Relaxed surfaces of Au3GeTe4 (I-42m)

Miller indices refer to the conventional cell with roughly a = 6.2 Å, c = 12.4 Å. A slab's termination, or an adsorbate's site, needn't be the most stable one. Unless it was free, the lattice is the bulk crystal's, which may come from another functional.

A (001) slab with H added as an adsorbate (6 Au, 2 Ge, 1 H and 8 Te atoms), relaxed in r2SCAN with the first 9 atoms held:
17
Lattice="6.2058 0 0 0 6.2058 0 0 0 26.8213" pbc="T T F"
Au 0 3.103 7.247
Te 1.907 1.419 7.466
Te 4.299 4.786 7.466
Au 0 0 8.794
Ge 3.103 3.103 9.108
Te 4.733 1.581 10.593
Te 1.473 4.625 10.593
Au 3.103 0 12.018
Au 0 3.103 12.303
Te 1.614 1.5 13.779
Te 4.579 4.696 13.776
Au 2.553 3.609 15.144
Ge 6.153 0.051 15.299
Te 4.94 1.922 16.909
Te 1.132 4.742 17.125
Au 2.983 0.303 17.202
H 5.871 1.375 18.193

A (001) slab with H added as an adsorbate (6 Au, 2 Ge, 1 H and 8 Te atoms), relaxed in r2SCAN with the first 9 atoms held:
17
Lattice="6.2058 0 0 0 6.2058 0 0 0 26.8213" pbc="T T F"
Au 0 3.103 7.247
Te 1.907 1.419 7.466
Te 4.299 4.786 7.466
Au 0 0 8.794
Ge 3.103 3.103 9.108
Te 4.733 1.581 10.593
Te 1.473 4.625 10.593
Au 3.103 0 12.018
Au 0 3.103 12.303
Te 4.761 4.869 13.73
Te 1.572 1.46 13.809
H 3.801 3.895 14.903
Ge 0.094 0.005 15.451
Au 2.882 2.694 15.926
Te 5.071 1.649 17.126
Te 1.227 4.506 17.13
Au 3.129 6.197 17.344

A (001) slab with H added as an adsorbate (6 Au, 2 Ge, 1 H and 8 Te atoms), relaxed in r2SCAN with the first 9 atoms held:
17
Lattice="6.2058 0 0 0 6.2058 0 0 0 26.8213" pbc="T T F"
Au 0 3.103 7.247
Te 1.907 1.419 7.466
Te 4.299 4.786 7.466
Au 0 0 8.794
Ge 3.103 3.103 9.108
Te 4.733 1.581 10.593
Te 1.473 4.625 10.593
Au 3.103 0 12.018
Au 0 3.103 12.303
Te 4.55 4.664 13.715
Te 1.609 1.516 13.837
Ge 6.11 6.195 15.262
Au 3.019 3.153 15.574
H 3.72 4.331 16.517
Te 4.791 1.486 17.009
Te 0.88 4.403 16.975
Au 2.984 5.879 17.227

A (001) slab (6 Au, 2 Ge and 8 Te atoms), relaxed in r2SCAN with the first 9 atoms held:
16
Lattice="6.2058 0 0 0 6.2058 0 0 0 26.8213" pbc="T T F"
Au 0 3.103 7.247
Te 1.907 1.419 7.466
Te 4.299 4.786 7.466
Au 0 0 8.794
Ge 3.103 3.103 9.108
Te 4.733 1.581 10.593
Te 1.473 4.625 10.593
Au 3.103 0 12.018
Au 0 3.103 12.303
Te 1.627 1.521 13.729
Te 4.575 4.681 13.728
Ge 0 6.204 15.21
Au 3.099 3.093 15.524
Te 5.021 1.691 16.853
Te 1.205 4.533 16.857
Au 3.101 0.022 17.059

A (001) slab with O2H added as an adsorbate (6 Au, 2 Ge, 1 H, 2 O and 8 Te atoms), relaxed in r2SCAN with the first 9 atoms held:
19
Lattice="6.2058 0 0 0 6.2058 0 0 0 26.8213" pbc="T T F"
Au 0 3.103 7.247
Te 1.907 1.419 7.466
Te 4.299 4.786 7.466
Au 0 0 8.794
Ge 3.103 3.103 9.108
Te 4.733 1.581 10.593
Te 1.473 4.625 10.593
Au 3.103 0 12.018
Au 0 3.103 12.303
Te 1.076 0.937 13.602
Te 4.353 4.436 13.737
Au 2.086 3.163 14.574
Au 2.424 0.741 15.971
Ge 5.305 5.222 16.108
Te 4.826 1.418 16.821
Te 1.51 4.568 16.752
O 4.268 4.212 17.288
O 4.681 4.574 18.627
H 4.258 5.446 18.734

A (001) slab with O2H added as an adsorbate (6 Au, 2 Ge, 1 H, 2 O and 8 Te atoms), relaxed in r2SCAN with the first 9 atoms held:
19
Lattice="6.2058 0 0 0 6.2058 0 0 0 26.8213" pbc="T T F"
Au 0 3.103 7.247
Te 1.907 1.419 7.466
Te 4.299 4.786 7.466
Au 0 0 8.794
Ge 3.103 3.103 9.108
Te 4.733 1.581 10.593
Te 1.473 4.625 10.593
Au 3.103 0 12.018
Au 0 3.103 12.303
Te 1.63 1.509 13.771
Te 4.611 4.716 13.782
Au 3.595 2.666 15.205
Ge 0.124 6.103 15.287
Te 1.376 4.207 16.813
Te 5.131 1.425 17.09
Au 3.301 5.825 17.167
O 0.223 4.476 18.48
H 0.243 0.012 19.187
O 0.763 5.426 19.407

A (001) slab with O2H added as an adsorbate (6 Au, 2 Ge, 1 H, 2 O and 8 Te atoms), relaxed in r2SCAN with the first 9 atoms held:
19
Lattice="6.2058 0 0 0 6.2058 0 0 0 26.8213" pbc="T T F"
Au 0 3.103 7.247
Te 1.907 1.419 7.466
Te 4.299 4.786 7.466
Au 0 0 8.794
Ge 3.103 3.103 9.108
Te 4.733 1.581 10.593
Te 1.473 4.625 10.593
Au 3.103 0 12.018
Au 0 3.103 12.303
Te 1.651 1.547 13.806
Te 4.623 4.723 13.756
Au 3.636 2.715 15.255
Ge 0.118 6.097 15.286
Te 1.254 4.113 16.819
Au 3.342 5.553 16.924
Te 5.027 1.292 17.097
O 0.613 4.831 18.633
O 5.549 4.251 19.002
H 5.834 3.548 19.605

A (001) slab (6 Au, 2 Ge and 8 Te atoms), relaxed in r2SCAN with the first 9 atoms held:
16
Lattice="6.2058 0 0 0 6.2058 0 0 0 26.8213" pbc="T T F"
Au 0 3.103 7.247
Te 1.907 1.419 7.466
Te 4.299 4.786 7.466
Au 0 0 8.794
Ge 3.103 3.103 9.108
Te 4.733 1.581 10.593
Te 1.473 4.625 10.593
Au 3.103 0 12.018
Au 0 3.103 12.303
Te 4.522 4.58 13.716
Te 1.501 1.388 13.755
Au 2.975 3.034 15.348
Au 2.154 0.519 16.194
Ge 4.931 4.467 16.336
Te 1.254 4.349 17.076
Te 4.381 0.412 17.615
